Relaxed structures from a DFT study of the etch step *Zn + *SH + HBr(g) → *Zn-Br + H2S(g) (HBr turning SH into H2S) on zinc-blende ZnS(110), with one H2S for each top Zn, a third of them split into SH and H

They can include metastable forms and reference structures, such as a clean host or a free molecule. Learned potentials proposed many of the starting structures, and made any amorphous part.

A slab (H12S36Zn30), relaxed in r2SCAN+rVV10 with the first 24 atoms held:
78
Lattice="11.3905 0 0 0 10.7391 0 0 0 25" pbc="T T F"
S 1.895 3.932 6.009
S 5.694 3.935 6.002
S 9.492 3.94 6
S 1.895 9.301 6.009
S 5.688 9.309 6
S 9.487 9.304 6.002
Zn 0.001 4.998 6.58
Zn 3.793 4.993 6.576
Zn 7.592 4.996 6.572
Zn 3.789 10.368 6.58
Zn 7.589 10.366 6.572
Zn 11.387 10.363 6.576
Zn 5.689 2.686 7.943
Zn 9.492 2.686 7.937
Zn 5.689 8.055 7.937
Zn 9.491 8.056 7.943
Zn 1.89 2.691 7.958
Zn 1.901 8.06 7.958
S 3.791 1.343 8.073
S 7.591 1.341 8.067
S 11.386 1.336 8.069
S -0.001 6.712 8.073
S 3.794 6.706 8.069
S 7.59 6.71 8.067
S 1.893 4.001 9.925
S 5.709 4.016 9.9
S 9.491 3.996 9.921
S 1.879 9.383 9.909
S 5.69 9.365 9.912
S 9.489 9.359 9.931
Zn 3.79 5.346 9.977
Zn 7.617 5.369 9.977
Zn 11.383 5.356 9.987
Zn 3.799 10.714 9.973
Zn 7.593 10.715 9.972
Zn 11.36 10.737 9.982
Zn 5.69 2.614 11.733
Zn 1.894 7.959 11.729
S 3.781 1.337 11.838
S 11.383 1.366 11.847
S 7.596 6.736 11.846
S 7.601 1.317 11.865
Zn 9.467 2.731 11.883
Zn 1.9 2.75 11.897
S 3.803 6.688 11.857
S 11.378 6.664 11.903
Zn 5.68 8.094 11.868
Zn 9.521 8.088 11.892
S 5.603 4.142 13.562
S 1.977 9.496 13.557
Zn 11.357 5.138 13.699
Zn 7.669 5.334 13.663
Zn 7.653 10.566 13.653
Zn 11.309 10.706 13.658
Zn 4.018 0.094 13.782
Zn 3.514 5.434 13.818
S 5.74 9.324 13.809
S 1.853 3.881 13.873
S 9.413 3.913 13.858
S 9.553 9.29 13.869
H 5.54 3.32 14.63
H 2.047 8.656 14.614
H 6.878 7.794 15.009
H 8.192 2.322 15.143
H 4.242 7.748 15.141
H 10.839 7.642 15.178
S 7.702 1.178 15.713
S 0.236 1.285 15.684
H 1.623 1.344 15.677
S 3.884 1.398 15.657
H 6.387 1.542 15.663
S 3.611 6.701 15.714
S 7.383 6.695 15.664
H 1.236 6.844 15.705
S 11.299 6.497 15.753
H 6.113 6.286 15.947
H 0.216 0.21 16.496
H 4.203 0.393 16.495

A slab (BrH13S36Zn30), relaxed in r2SCAN+rVV10 with the first 24 atoms held:
80
Lattice="11.3905 0 0 0 10.7391 0 0 0 25" pbc="T T F"
S 1.895 3.932 6.009
S 5.694 3.935 6.002
S 9.492 3.94 6
S 1.895 9.301 6.009
S 5.688 9.309 6
S 9.487 9.304 6.002
Zn 0.001 4.998 6.58
Zn 3.793 4.993 6.576
Zn 7.592 4.996 6.572
Zn 3.789 10.368 6.58
Zn 7.589 10.366 6.572
Zn 11.387 10.363 6.576
Zn 5.689 2.686 7.943
Zn 9.492 2.686 7.937
Zn 5.689 8.055 7.937
Zn 9.491 8.056 7.943
Zn 1.89 2.691 7.958
Zn 1.901 8.06 7.958
S 3.791 1.343 8.073
S 7.591 1.341 8.067
S 11.386 1.336 8.069
S -0.001 6.712 8.073
S 3.794 6.706 8.069
S 7.59 6.71 8.067
S 1.897 4.003 9.926
S 5.701 4.015 9.9
S 9.491 4.007 9.909
S 1.882 9.379 9.92
S 5.692 9.363 9.915
S 9.489 9.351 9.929
Zn 3.788 5.358 9.986
Zn 7.608 5.368 9.975
Zn 11.389 5.359 9.989
Zn 3.8 10.711 9.974
Zn 7.597 10.711 9.969
Zn 11.361 10.728 9.973
Zn 5.696 2.598 11.723
S 3.783 1.329 11.849
S 11.373 1.37 11.822
S 7.591 6.723 11.85
Zn 1.888 7.98 11.765
S 7.611 1.316 11.857
Zn 1.896 2.734 11.882
Zn 9.47 2.741 11.86
S 3.799 6.705 11.867
S 11.384 6.668 11.904
Zn 5.689 8.098 11.879
Zn 9.513 8.077 11.891
S 5.627 4.126 13.543
S 1.929 9.544 13.585
Zn 7.659 10.565 13.649
Zn -0.001 5.174 13.717
Zn 7.682 5.345 13.688
Zn 11.24 10.733 13.652
Zn 3.998 0.055 13.773
S 9.446 3.933 13.835
Zn 3.571 5.435 13.816
S 5.744 9.325 13.82
S 1.884 3.887 13.852
S 9.534 9.262 13.864
H 5.511 3.327 14.622
H 1.948 8.806 14.716
H 6.947 7.782 15.046
H 8.414 2.328 15.075
H 0.849 2.281 15.159
H 4.171 7.725 15.246
H 10.983 7.663 15.277
S 11.244 1.436 15.58
H 6.557 1.768 15.552
S 7.797 1.25 15.669
S 7.376 6.655 15.694
S 3.967 1.249 15.764
S 11.387 6.474 15.786
S 3.69 6.578 15.769
H 1.342 6.77 15.79
H 6.066 6.299 15.919
H 4.882 0.443 16.331
H 0.655 0.634 16.346
H 2.849 0.128 16.612
Br 1.98 9.78 17.386

A slab (BrH13S36Zn30), relaxed in r2SCAN+rVV10 with the first 24 atoms held:
80
Lattice="11.3905 0 0 0 10.7391 0 0 0 25" pbc="T T F"
S 1.895 3.932 6.009
S 5.694 3.935 6.002
S 9.492 3.94 6
S 1.895 9.301 6.009
S 5.688 9.309 6
S 9.487 9.304 6.002
Zn 0.001 4.998 6.58
Zn 3.793 4.993 6.576
Zn 7.592 4.996 6.572
Zn 3.789 10.368 6.58
Zn 7.589 10.366 6.572
Zn 11.387 10.363 6.576
Zn 5.689 2.686 7.943
Zn 9.492 2.686 7.937
Zn 5.689 8.055 7.937
Zn 9.491 8.056 7.943
Zn 1.89 2.691 7.958
Zn 1.901 8.06 7.958
S 3.791 1.343 8.073
S 7.591 1.341 8.067
S 11.386 1.336 8.069
S -0.001 6.712 8.073
S 3.794 6.706 8.069
S 7.59 6.71 8.067
S 1.895 3.998 9.928
S 5.701 4.014 9.901
S 9.492 4.005 9.91
S 1.882 9.383 9.917
S 5.691 9.365 9.913
S 9.489 9.355 9.927
Zn 0 5.357 9.985
Zn 3.785 5.354 9.983
Zn 7.608 5.366 9.976
Zn 3.8 10.716 9.978
Zn 7.596 10.711 9.969
Zn 11.361 10.732 9.979
Zn 5.692 2.596 11.723
S 11.376 1.357 11.843
S 7.589 6.726 11.846
Zn 1.896 7.991 11.764
S 3.783 1.325 11.857
S 7.609 1.314 11.86
Zn 1.897 2.728 11.888
Zn 9.474 2.727 11.853
S 3.799 6.704 11.861
S 11.386 6.68 11.89
Zn 5.686 8.103 11.877
Zn 9.509 8.082 11.888
S 5.623 4.117 13.555
S 1.945 9.536 13.593
Zn 7.635 10.54 13.635
Zn 0.004 5.187 13.687
Zn 7.65 5.371 13.701
Zn 11.26 10.711 13.684
Zn 4.013 0.068 13.804
S 9.434 3.963 13.811
Zn 3.568 5.425 13.799
S 5.731 9.304 13.826
S 1.877 3.893 13.854
S 9.529 9.264 13.862
H 5.512 3.302 14.625
H 1.997 8.775 14.707
H 10.507 2.362 15.028
H 6.994 7.824 15.037
H 8.17 2.345 15.077
H 1.014 2.111 15.26
H 10.902 7.671 15.25
S 11.292 1.409 15.626
H 6.404 1.573 15.625
S 7.714 1.208 15.681
S 3.96 1.299 15.75
S 3.722 6.689 15.687
S 7.352 6.676 15.693
H 1.3 6.849 15.722
S 11.365 6.498 15.756
H 6.007 6.405 15.863
H 4.683 0.384 16.422
H 3.364 5.68 16.503
H 2.567 0.067 16.698
Br 1.762 9.775 17.408

A slab (BrH13S36Zn30), relaxed in r2SCAN+rVV10 with the first 24 atoms held:
80
Lattice="11.3905 0 0 0 10.7391 0 0 0 25" pbc="T T F"
S 1.895 3.932 6.009
S 5.694 3.935 6.002
S 9.492 3.94 6
S 1.895 9.301 6.009
S 5.688 9.309 6
S 9.487 9.304 6.002
Zn 0.001 4.998 6.58
Zn 3.793 4.993 6.576
Zn 7.592 4.996 6.572
Zn 3.789 10.368 6.58
Zn 7.589 10.366 6.572
Zn 11.387 10.363 6.576
Zn 5.689 2.686 7.943
Zn 9.492 2.686 7.937
Zn 5.689 8.055 7.937
Zn 9.491 8.056 7.943
Zn 1.89 2.691 7.958
Zn 1.901 8.06 7.958
S 3.791 1.343 8.073
S 7.591 1.341 8.067
S 11.386 1.336 8.069
S -0.001 6.712 8.073
S 3.794 6.706 8.069
S 7.59 6.71 8.067
S 1.893 4 9.929
S 5.701 4.02 9.895
S 9.491 4.007 9.909
S 9.494 9.349 9.933
S 1.879 9.378 9.923
S 5.692 9.361 9.915
Zn 3.781 5.354 9.98
Zn 7.612 5.37 9.978
Zn 11.388 5.362 9.991
Zn 3.798 10.709 9.972
Zn 7.599 10.702 9.959
Zn 11.362 10.734 9.981
Zn 5.697 2.594 11.706
S 3.781 1.335 11.844
S 7.612 1.319 11.837
S 11.379 1.368 11.838
Zn 1.88 7.972 11.764
Zn 1.893 2.749 11.903
Zn 9.479 2.737 11.858
S 3.798 6.71 11.851
S 7.595 6.721 11.856
S 11.379 6.657 11.917
Zn 5.692 8.097 11.883
Zn 9.515 8.077 11.899
S 5.628 4.124 13.527
S 1.917 9.535 13.588
Zn 7.614 10.552 13.602
Zn 11.243 0.016 13.691
Zn 0.018 5.139 13.725
Zn 7.682 5.341 13.692
Zn 3.987 10.733 13.709
S 9.443 3.922 13.836
Zn 3.552 5.426 13.781
S 5.733 9.298 13.834
S 1.901 3.871 13.885
S 9.519 9.291 13.863
H 5.515 3.333 14.61
H 1.987 8.836 14.745
H 8.475 2.336 15.004
H 10.896 7.654 15.25
H 7.378 7.784 15.174
S 7.809 1.28 15.618
H 6.619 1.907 15.597
S 3.804 6.734 15.63
S 0 1.389 15.666
H 5.951 6.55 15.731
S 7.359 6.558 15.742
S 3.984 1.155 15.781
S 11.365 6.492 15.773
H 1.285 6.874 15.753
H 4.948 0.346 16.257
H 10.321 0.842 16.275
H 0.818 0.466 16.351
H 2.983 0.204 16.509
H 3.497 5.755 16.503
Br 1.939 9.744 17.345

A slab (H12S36Zn30), relaxed in r2SCAN+rVV10 with the first 24 atoms held:
78
Lattice="11.3905 0 0 0 10.7391 0 0 0 25" pbc="T T F"
S 1.895 3.932 6.009
S 5.694 3.935 6.002
S 9.492 3.94 6
S 1.895 9.301 6.009
S 5.688 9.309 6
S 9.487 9.304 6.002
Zn 0.001 4.998 6.58
Zn 3.793 4.993 6.576
Zn 7.592 4.996 6.572
Zn 3.789 10.368 6.58
Zn 7.589 10.366 6.572
Zn 11.387 10.363 6.576
Zn 5.689 2.686 7.943
Zn 9.492 2.686 7.937
Zn 5.689 8.055 7.937
Zn 9.491 8.056 7.943
Zn 1.89 2.691 7.958
Zn 1.901 8.06 7.958
S 3.791 1.343 8.073
S 7.591 1.341 8.067
S 11.386 1.336 8.069
S -0.001 6.712 8.073
S 3.794 6.706 8.069
S 7.59 6.71 8.067
S 1.894 4.002 9.922
S 5.707 4.013 9.902
S 9.492 3.995 9.921
S 1.882 9.386 9.909
S 5.691 9.366 9.912
S 9.485 9.362 9.926
Zn 3.791 5.347 9.978
Zn 7.616 5.366 9.976
Zn 11.383 5.355 9.983
Zn 3.801 10.717 9.978
Zn 7.591 10.72 9.976
Zn 11.36 10.735 9.98
Zn 5.688 2.612 11.738
Zn 1.9 7.978 11.739
S 11.38 1.358 11.848
S 7.598 6.724 11.849
S 3.781 1.331 11.853
S 7.6 1.316 11.873
Zn 1.896 2.733 11.879
Zn 9.468 2.726 11.88
S 3.803 6.694 11.856
S 11.378 6.684 11.883
Zn 5.687 8.092 11.866
Zn 9.512 8.094 11.887
S 5.607 4.135 13.573
S 1.972 9.507 13.573
Zn 11.343 5.185 13.678
Zn 7.676 5.327 13.675
Zn 7.655 10.564 13.669
Zn 11.298 10.714 13.685
Zn 4.027 0.094 13.809
S 1.851 3.927 13.828
Zn 3.551 5.459 13.828
S 5.744 9.313 13.807
S 9.432 3.911 13.858
S 9.551 9.282 13.865
H 5.523 3.303 14.634
H 2.045 8.66 14.624
H 0.724 2.446 14.993
H 6.875 7.788 15.004
H 8.181 2.306 15.169
H 10.828 7.659 15.196
H 4.248 7.756 15.167
S 7.692 1.16 15.728
S 0.188 1.357 15.654
S 3.957 1.368 15.698
H 6.371 1.519 15.656
S 11.294 6.504 15.748
S 3.614 6.705 15.73
S 7.398 6.698 15.664
H 1.228 6.858 15.71
H 1.453 0.949 15.953
H 6.138 6.277 15.966
H 4.396 0.376 16.495

A slab (BrH11S35Zn30), relaxed in r2SCAN+rVV10 with the first 24 atoms held:
77
Lattice="11.3905 0 0 0 10.7391 0 0 0 25" pbc="T T F"
S 1.895 3.932 6.009
S 5.694 3.935 6.002
S 9.492 3.94 6
S 1.895 9.301 6.009
S 5.688 9.309 6
S 9.487 9.304 6.002
Zn 0.001 4.998 6.58
Zn 3.793 4.993 6.576
Zn 7.592 4.996 6.572
Zn 3.789 10.368 6.58
Zn 7.589 10.366 6.572
Zn 11.387 10.363 6.576
Zn 5.689 2.686 7.943
Zn 9.492 2.686 7.937
Zn 5.689 8.055 7.937
Zn 9.491 8.056 7.943
Zn 1.89 2.691 7.958
Zn 1.901 8.06 7.958
S 3.791 1.343 8.073
S 7.591 1.341 8.067
S 11.386 1.336 8.069
S -0.001 6.712 8.073
S 3.794 6.706 8.069
S 7.59 6.71 8.067
S 1.892 4 9.924
S 5.704 4.015 9.9
S 9.494 3.995 9.92
S 1.883 9.385 9.913
S 5.693 9.365 9.909
S 9.484 9.359 9.93
Zn 3.785 5.348 9.979
Zn 7.616 5.363 9.975
Zn 11.385 5.359 9.987
Zn 3.801 10.716 9.973
Zn 7.593 10.721 9.976
Zn 11.36 10.732 9.978
Zn 5.686 2.618 11.738
Zn 1.899 7.984 11.75
S 3.782 1.332 11.844
S 11.382 1.355 11.842
S 7.602 1.326 11.87
Zn 1.895 2.738 11.889
Zn 9.479 2.732 11.882
S 3.797 6.693 11.859
S 7.6 6.71 11.857
S 11.381 6.689 11.888
Zn 5.689 8.073 11.85
Zn 9.506 8.086 11.889
S 5.612 4.128 13.574
S 1.952 9.52 13.599
Zn 7.641 10.56 13.634
Zn 11.352 5.177 13.675
Zn 7.674 5.312 13.692
Zn 11.269 10.724 13.685
Zn 4.013 0.038 13.754
S 1.856 3.922 13.837
Zn 3.554 5.446 13.83
S 5.743 9.295 13.788
S 9.442 3.913 13.857
S 9.533 9.28 13.869
H 5.503 3.285 14.626
H 2.042 8.682 14.656
H 6.868 7.774 14.996
H 1.037 2.226 15.12
H 10.481 2.234 15.223
H 10.858 7.659 15.206
H 4.239 7.755 15.18
S 0.077 1.384 15.636
S 3.623 6.688 15.733
S 7.388 6.694 15.671
H 1.25 6.839 15.723
S 7.663 1.104 15.754
Br 4 1.343 15.755
H 6.294 1.265 15.814
S 11.31 6.498 15.751
H 6.124 6.278 15.972
H 7.598 10.714 16.483

A slab (BrH11S35Zn30), relaxed in r2SCAN+rVV10 with the first 24 atoms held:
77
Lattice="11.3905 0 0 0 10.7391 0 0 0 25" pbc="T T F"
S 1.895 3.932 6.009
S 5.694 3.935 6.002
S 9.492 3.94 6
S 1.895 9.301 6.009
S 5.688 9.309 6
S 9.487 9.304 6.002
Zn 0.001 4.998 6.58
Zn 3.793 4.993 6.576
Zn 7.592 4.996 6.572
Zn 3.789 10.368 6.58
Zn 7.589 10.366 6.572
Zn 11.387 10.363 6.576
Zn 5.689 2.686 7.943
Zn 9.492 2.686 7.937
Zn 5.689 8.055 7.937
Zn 9.491 8.056 7.943
Zn 1.89 2.691 7.958
Zn 1.901 8.06 7.958
S 3.791 1.343 8.073
S 7.591 1.341 8.067
S 11.386 1.336 8.069
S -0.001 6.712 8.073
S 3.794 6.706 8.069
S 7.59 6.71 8.067
S 1.893 4.005 9.922
S 5.706 4.018 9.899
S 9.495 3.997 9.919
S 1.883 9.382 9.912
S 5.691 9.359 9.914
S 9.482 9.357 9.934
Zn 3.79 5.35 9.98
Zn 7.619 5.368 9.98
Zn 11.382 5.362 9.988
Zn 3.802 10.715 9.976
Zn 7.59 10.714 9.967
Zn 11.359 10.727 9.976
Zn 5.682 2.622 11.738
Zn 1.901 7.971 11.741
S 7.599 1.331 11.845
S 11.383 1.357 11.836
S 3.781 1.329 11.851
Zn 1.896 2.732 11.877
Zn 9.475 2.735 11.881
S 3.803 6.688 11.865
S 7.607 6.707 11.869
S 11.369 6.694 11.89
Zn 5.698 8.072 11.862
Zn 9.502 8.104 11.909
S 5.601 4.12 13.582
S 1.963 9.502 13.583
Zn 7.636 10.59 13.627
Zn 11.315 5.176 13.668
Zn 7.68 5.281 13.688
Zn 11.297 10.734 13.681
Zn 4.02 0.035 13.764
S 1.835 3.937 13.817
Zn 3.559 5.444 13.841
S 5.761 9.3 13.798
S 9.438 3.873 13.876
S 9.534 9.322 13.884
H 5.525 3.269 14.63
H 2.051 8.658 14.637
H 0.86 2.463 14.97
H 6.887 7.756 15.01
H 10.832 7.662 15.198
H 4.241 7.753 15.187
S 0.218 1.406 15.624
S 7.543 1.387 15.611
S 11.285 6.502 15.745
S 3.605 6.696 15.737
S 7.397 6.667 15.675
H 1.223 6.845 15.706
Br 4.017 1.281 15.787
H 1.414 0.902 16.016
H 8.84 1.262 15.952
H 6.133 6.255 15.974
H 7.128 0.434 16.465

A slab (BrH11S35Zn30), relaxed in r2SCAN+rVV10 with the first 24 atoms held:
77
Lattice="11.3905 0 0 0 10.7391 0 0 0 25" pbc="T T F"
S 1.895 3.932 6.009
S 5.694 3.935 6.002
S 9.492 3.94 6
S 1.895 9.301 6.009
S 5.688 9.309 6
S 9.487 9.304 6.002
Zn 0.001 4.998 6.58
Zn 3.793 4.993 6.576
Zn 7.592 4.996 6.572
Zn 3.789 10.368 6.58
Zn 7.589 10.366 6.572
Zn 11.387 10.363 6.576
Zn 5.69 2.686 7.943
Zn 9.492 2.686 7.937
Zn 5.688 8.055 7.937
Zn 9.491 8.056 7.943
Zn 1.89 2.691 7.958
Zn 1.901 8.06 7.958
S 3.791 1.343 8.074
S 7.591 1.341 8.067
S 11.386 1.336 8.069
S -0.001 6.712 8.073
S 3.794 6.706 8.069
S 7.59 6.71 8.067
S 1.895 4.002 9.923
S 5.706 4.013 9.901
S 9.493 3.995 9.921
S 1.882 9.386 9.911
S 5.691 9.365 9.912
S 9.483 9.362 9.926
Zn 3.79 5.349 9.98
Zn 7.616 5.365 9.976
Zn 11.385 5.356 9.985
Zn 3.801 10.717 9.975
Zn 7.59 10.722 9.979
Zn 11.358 10.733 9.978
Zn 5.69 2.614 11.739
Zn 1.9 7.98 11.743
S 3.78 1.333 11.849
S 11.378 1.359 11.843
S 7.6 1.315 11.879
Zn 1.893 2.735 11.882
Zn 9.466 2.73 11.882
S 3.802 6.696 11.86
S 7.6 6.717 11.853
S 11.378 6.688 11.883
Zn 5.694 8.086 11.863
Zn 9.51 8.092 11.884
S 5.603 4.133 13.57
S 1.966 9.514 13.59
Zn 11.333 5.191 13.679
Zn 7.67 5.321 13.684
Zn 7.66 10.565 13.676
Zn 11.283 10.724 13.681
Zn 4.026 0.042 13.761
S 1.838 3.935 13.824
Zn 3.55 5.453 13.832
S 5.757 9.303 13.805
S 9.43 3.908 13.862
S 9.553 9.275 13.862
H 5.497 3.29 14.622
H 2.05 8.666 14.64
H 0.835 2.423 14.992
H 6.889 7.779 15.026
H 8.181 2.282 15.216
H 10.835 7.662 15.205
H 4.243 7.754 15.188
S 0.132 1.406 15.629
S 3.61 6.693 15.734
S 7.391 6.679 15.68
H 1.23 6.846 15.72
S 7.754 1.111 15.765
Br 4.001 1.347 15.763
H 6.429 1.435 15.785
S 11.292 6.504 15.753
H 6.122 6.273 15.97
H 1.284 0.86 16.078

A slab (BrH11S35Zn30), relaxed in r2SCAN+rVV10 with the first 24 atoms held:
77
Lattice="11.3905 0 0 0 10.7391 0 0 0 25" pbc="T T F"
S 1.9 3.93 6.01
S 5.69 3.94 6
S 9.49 3.94 6
S 1.89 9.3 6.01
S 5.69 9.31 6
S 9.49 9.3 6
Zn 0 5 6.58
Zn 3.79 4.99 6.58
Zn 7.59 5 6.57
Zn -0.001 10.36 6.58
Zn 3.79 10.37 6.58
Zn 7.59 10.37 6.57
Zn 5.69 2.69 7.94
Zn 9.49 2.69 7.94
Zn 5.69 8.06 7.94
Zn 9.49 8.06 7.94
Zn 1.89 2.69 7.96
Zn 1.9 8.06 7.96
S -0.001 1.34 8.07
S 3.79 1.34 8.07
S 7.59 1.34 8.07
S 0 6.71 8.07
S 3.79 6.71 8.07
S 7.59 6.71 8.07
S 1.899 3.999 9.929
S 5.706 4.014 9.9
S 9.496 3.998 9.921
S 1.877 9.384 9.914
S 5.688 9.367 9.915
S 9.487 9.363 9.928
Zn 11.36 0 9.981
Zn 0.004 5.353 9.987
Zn 3.791 5.355 9.981
Zn 7.615 5.362 9.975
Zn 3.796 10.718 9.972
Zn 7.59 10.716 9.977
Zn 5.688 2.618 11.74
Zn 1.896 7.966 11.736
S 3.781 1.336 11.845
S 11.383 1.366 11.847
S 7.597 6.726 11.846
S 7.599 1.317 11.871
Zn 9.465 2.731 11.878
Zn 1.902 2.757 11.91
S 3.803 6.694 11.862
S 11.379 6.671 11.897
Zn 5.688 8.087 11.865
Zn 9.518 8.082 11.88
S 5.589 4.14 13.565
S 1.975 9.502 13.578
Zn 11.295 10.699 13.644
Zn 4.025 0.038 13.745
Zn 11.339 5.155 13.699
Zn 7.651 5.329 13.67
Zn 7.661 10.567 13.658
Zn 3.506 5.433 13.825
S 5.762 9.308 13.809
S 1.83 3.898 13.874
S 9.404 3.916 13.852
S 9.554 9.274 13.861
H 5.508 3.304 14.623
H 2.061 8.656 14.632
H 6.886 7.784 15.031
H 8.252 2.305 15.156
H 4.246 7.749 15.155
H 10.821 7.652 15.181
H 1.522 1.468 15.622
S 7.795 1.149 15.731
S 0.166 1.304 15.675
S 3.599 6.705 15.715
S 7.376 6.675 15.678
H 1.221 6.855 15.702
Br 3.972 1.332 15.762
H 6.485 1.51 15.772
S 11.286 6.507 15.755
H 6.101 6.279 15.956
H 0.254 0.241 16.496

A slab (BrH11S35Zn30), relaxed in r2SCAN+rVV10 with the first 24 atoms held:
77
Lattice="11.3905 0 0 0 10.7391 0 0 0 25" pbc="T T F"
S 1.895 3.932 6.009
S 5.694 3.935 6.002
S 9.492 3.94 6
S 1.895 9.301 6.009
S 5.688 9.309 6
S 9.487 9.304 6.002
Zn 0.001 4.998 6.58
Zn 3.793 4.993 6.576
Zn 7.592 4.996 6.572
Zn 3.789 10.368 6.58
Zn 7.589 10.366 6.572
Zn 11.387 10.363 6.576
Zn 5.689 2.686 7.943
Zn 9.492 2.686 7.937
Zn 5.689 8.055 7.937
Zn 9.491 8.056 7.943
Zn 1.89 2.691 7.958
Zn 1.901 8.06 7.958
S 3.791 1.343 8.073
S 7.591 1.341 8.067
S 11.386 1.336 8.069
S -0.001 6.712 8.073
S 3.794 6.706 8.069
S 7.59 6.71 8.067
S 1.895 3.999 9.923
S 5.707 4.013 9.906
S 9.495 3.994 9.92
S 1.883 9.386 9.91
S 5.689 9.366 9.911
S 9.483 9.364 9.924
Zn 3.79 5.347 9.976
Zn 7.618 5.362 9.972
Zn 11.385 5.355 9.984
Zn 3.801 10.721 9.981
Zn 7.588 10.721 9.977
Zn 11.359 10.733 9.98
Zn 5.688 2.613 11.743
Zn 1.898 7.981 11.743
S 7.6 6.726 11.837
S 3.784 1.332 11.86
S 7.598 1.319 11.873
S 11.376 1.351 11.851
Zn 1.889 2.722 11.875
Zn 9.466 2.725 11.878
S 3.805 6.699 11.854
S 11.378 6.685 11.884
Zn 5.694 8.098 11.869
Zn 9.512 8.098 11.884
S 5.615 4.145 13.593
S 1.982 9.506 13.573
Zn 11.325 5.184 13.673
Zn 7.688 5.357 13.679
Zn 7.653 10.557 13.661
Zn 11.306 10.705 13.69
Zn 4.036 0.075 13.811
S 1.83 3.921 13.823
Zn 3.554 5.402 13.77
S 5.756 9.304 13.809
S 9.419 3.908 13.855
S 9.554 9.28 13.861
H 2.094 8.663 14.623
H 5.522 3.313 14.654
H 0.709 2.439 15.005
H 6.742 7.8 14.973
H 8.154 2.301 15.177
H 10.796 7.646 15.216
S 7.444 6.783 15.619
S 7.682 1.148 15.729
S 0.194 1.342 15.665
S 3.962 1.366 15.691
H 6.353 1.49 15.655
S 11.217 6.473 15.765
Br 3.581 6.733 15.761
H 1.151 6.795 15.79
H 1.468 0.95 15.949
H 6.287 6.237 16.059
H 4.382 0.374 16.498
